Relaxed crystal structures

SrCu2GeS4 (P3221), relaxed in r2SCAN+rVV10:
{"group": "P3_221", "cell": {"a": 6.107, "c": 15.145}, "sites": [["Sr", "3a", 0.4462, 0, "2/3"], ["Cu", "6c", 0.0745, 0.4212, 0.5784], ["Ge", "3b", 0.2861, 0, "1/6"], ["S", "6c", 0.0349, 0.5284, 0.9482], ["S", "6c", 0.1026, 0.7671, 0.5026]]}

CsGeTaS5 (P-1), relaxed in r2SCAN+rVV10:
{"group": "P-1", "cell": {"a": 7.036, "b": 7.181, "c": 9.189, "alpha": 69.43, "beta": 77.63, "gamma": 74.09}, "sites": [["Cs", "2i", 0.0921, 0.3666, 0.3175], ["Ge", "2i", 0.4786, 0.7036, 0.3749], ["Ta", "2i", 0.2606, 0.9712, 0.9949], ["S", "2i", 0.0671, 0.7736, 0.9663], ["S", "2i", 0.1918, 0.8695, 0.2897], ["S", "2i", 0.2832, 0.1265, 0.7054], ["S", "2i", 0.4261, 0.6162, 0.6396], ["S", "2i", 0.4268, 0.2467, 0.9945]]}

Ag2SiS3 (Cmc21), relaxed in r2SCAN+rVV10:
{"group": "Cmc2_1", "cell": {"a": 11.362, "b": 7.063, "c": 6.245}, "sites": [["Ag", "8b", 0.1446, 0.1285, 0], ["Si", "4a", 0, 0.3477, 0.4712], ["S", "4a", 0, 0.3703, 0.8285], ["S", "8b", 0.1561, 0.2103, 0.3931]]}

Ag2CdGeS4 (Pc), relaxed in r2SCAN+rVV10:
{"group": "Pc", "cell": {"a": 6.612, "b": 6.872, "c": 10.332, "beta": 129.41}, "sites": [["Ag", "2a", 0, 0.1525, 0], ["Ag", "2a", 0.2307, 0.3184, 0.7539], ["Cd", "2a", 0.73, 0.3151, 0.2406], ["Ge", "2a", 0.4915, 0.1812, 0.496], ["S", "2a", 0.1589, 0.1837, 0.4991], ["S", "2a", 0.3726, 0.3313, 0.2661], ["S", "2a", 0.6098, 0.1207, 0.9935], ["S", "2a", 0.829, 0.3301, 0.7279]]}

BaCu2GeS4 (P3121), relaxed in HSEsol:
{"group": "P3_121", "cell": {"a": 6.175, "c": 15.332}, "sites": [["Ba", "3a", 0.4365, 0, "1/3"], ["Cu", "6c", 0.0703, 0.4187, 0.4221], ["Ge", "3b", 0.2874, 0, "5/6"], ["S", "6c", 0.0419, 0.5264, 0.0531], ["S", "6c", 0.0939, 0.763, 0.497]]}
